Relaxed crystal structures

CsPdTlAs2 (Cmcm), relaxed in r2SCAN+rVV10:
{"group": "Cmcm", "cell": {"a": 7.099, "b": 12.945, "c": 6.344}, "sites": [["Tl", "4c", 0, 0.1937, 0.25], ["Cs", "4c", 0, 0.6028, 0.25], ["Pd", "4a", 0, 0, 0], ["As", "8g", 0.169, 0.8807, 0.25]]}

RbPdTlAs2 (Cmcm), relaxed in r2SCAN+rVV10:
{"group": "Cmcm", "cell": {"a": 6.741, "b": 12.856, "c": 6.367}, "sites": [["Tl", "4c", 0, 0.1942, 0.25], ["Rb", "4c", 0, 0.6035, 0.25], ["Pd", "4a", 0, 0, 0], ["As", "8g", 0.1782, 0.8802, 0.25]]}

K3PdAs (Cmcm), relaxed in r2SCAN+rVV10:
{"group": "Cmcm", "cell": {"a": 9.388, "b": 12.638, "c": 5.589}, "sites": [["K", "8g", 0.2609, 0.8902, 0.25], ["K", "4c", 0, 0.7117, 0.25], ["Pd", "4a", 0, 0, 0], ["As", "4c", 0, 0.1624, 0.25]]}
